Relaxed structures from a DFT study of the reaction Cl* + H* → HCl(g) (recombinative desorption) at neighbouring atoms of two dimers in one row (Si-Cl and Ge-H) on otherwise clean Si0.75Ge0.25(001)-2×1, strained to the lattice of Si (−1.0%)

They can include metastable forms and reference structures, such as a clean host or a free molecule. Learned potentials proposed many of the starting structures, and made any amorphous part.

A slab (ClGe29H33Si83), relaxed in r2SCAN+rVV10 with the first 64 atoms held:
146
Lattice="15.3748 0 0 0 15.3748 0 0 0 25" pbc="T T F"
H 1.922 0.796 6.033
H 5.766 0.796 6.033
H 9.609 0.796 6.033
H 13.453 0.758 6
H 1.922 3.047 6.033
H 5.766 3.047 6.033
H 9.609 3.047 6.033
H 13.453 3.085 6
H 1.922 4.64 6.033
H 5.766 4.64 6.033
H 9.609 4.602 6
H 13.453 4.602 6
H 1.922 6.891 6.033
H 5.766 6.891 6.033
H 9.609 6.929 6
H 13.453 6.929 6
H 1.922 8.446 6
H 5.766 8.483 6.033
H 9.609 8.483 6.033
H 13.453 8.483 6.033
H 5.766 10.735 6.033
H 9.609 10.735 6.033
H 13.453 10.735 6.033
H 1.922 10.773 6
H 1.922 12.327 6.033
H 5.766 12.327 6.033
H 9.609 12.327 6.033
H 13.453 12.327 6.033
H 1.922 14.579 6.033
H 5.766 14.579 6.033
H 9.609 14.579 6.033
H 13.453 14.579 6.033
Si 1.922 1.922 7.009
Si 5.766 1.922 7.009
Si 9.609 1.922 7.009
Ge 13.453 1.922 7.009
Si 1.922 5.766 7.009
Si 5.766 5.766 7.009
Ge 9.609 5.766 7.009
Ge 13.453 5.766 7.009
Ge 1.922 9.609 7.009
Si 5.766 9.609 7.009
Si 9.609 9.609 7.009
Si 13.453 9.609 7.009
Si 1.922 13.453 7.009
Si 5.766 13.453 7.009
Si 9.609 13.453 7.009
Si 13.453 13.453 7.009
Si 0 1.922 8.391
Ge 3.844 1.922 8.391
Si 7.687 1.922 8.391
Si 11.531 1.922 8.391
Ge 0 5.766 8.391
Si 3.844 5.766 8.391
Si 7.687 5.766 8.391
Si 11.531 5.766 8.391
Si 0 9.609 8.391
Si 3.844 9.609 8.391
Si 7.687 9.609 8.391
Si 11.531 9.609 8.391
Ge 0 13.453 8.391
Ge 3.844 13.453 8.391
Si 7.687 13.453 8.391
Si 11.531 13.453 8.391
Si 7.605 3.848 9.74
Si 11.556 3.842 9.74
Si 3.892 7.689 9.746
Si 7.668 11.526 9.747
Si 11.538 11.528 9.74
Ge 3.9 0 9.836
Si 7.674 0.002 9.761
Ge 11.579 0 9.8
Si 15.355 0.027 9.774
Si 15.326 3.814 9.771
Si 3.843 3.866 9.77
Si 0.022 7.714 9.764
Ge 7.67 7.685 9.798
Ge 11.566 7.688 9.789
Si 3.844 11.51 9.762
Si 15.352 11.508 9.762
Si 1.964 7.695 11.046
Si 9.605 11.501 11.045
Si 1.905 0.01 11.079
Si 1.89 3.838 11.054
Ge 9.574 3.84 11.056
Si 9.629 7.684 11.136
Si 1.906 11.532 11.054
Si 9.594 15.368 11.093
Si 13.427 3.801 11.192
Si 5.725 3.854 11.192
Si 5.745 7.679 11.218
Ge 13.441 11.539 11.223
Ge 5.751 11.555 11.221
Si 5.831 15.367 11.248
Si 13.506 0.009 11.251
Ge 13.524 7.714 11.259
Si 1.908 1.925 12.399
Si 9.59 1.905 12.442
Si 1.914 5.767 12.376
Si 9.596 5.767 12.447
Si 1.926 9.613 12.392
Si 9.627 9.612 12.436
Si 9.616 13.418 12.364
Si 1.921 13.46 12.389
Si 13.41 1.923 12.637
Si 13.497 13.481 12.648
Ge 5.73 1.94 12.655
Ge 13.495 5.707 12.665
Ge 5.74 5.759 12.666
Ge 5.753 9.583 12.683
Si 13.487 9.634 12.697
Si 5.765 13.486 12.665
Si 3.693 1.83 13.943
Si 11.425 1.829 13.936
Si 11.455 5.757 13.921
Si 3.697 5.872 13.937
Si 7.812 9.616 13.925
Si 11.473 9.624 13.922
Si 0.124 9.735 13.941
Si 0.11 13.337 13.926
Si 7.8 13.442 13.875
Ge 11.451 13.535 13.913
Si 3.742 13.602 13.908
Ge 0.046 2.027 13.966
Si 0.15 5.648 13.956
Ge 7.799 5.706 14.014
Si 3.71 9.459 13.952
Ge 7.753 2.076 14.052
Si 8.735 0.041 14.678
Si 10.526 3.808 14.743
Si 2.822 3.854 14.677
Si 0.994 7.696 14.672
Ge 2.876 11.54 14.733
Si 0.98 15.351 14.698
Si 8.374 7.714 15.145
Si 10.87 11.547 15.09
Ge 10.826 7.69 15.182
Ge 8.436 11.546 15.187
Si 10.946 0.017 15.393
Si 3.203 7.668 15.413
Si 0.577 11.542 15.428
Ge 3.267 0.008 15.536
Si 0.622 3.87 15.461
Ge 8.276 3.889 15.691
H 7.866 11.583 16.607
Cl 7.611 7.782 17.078
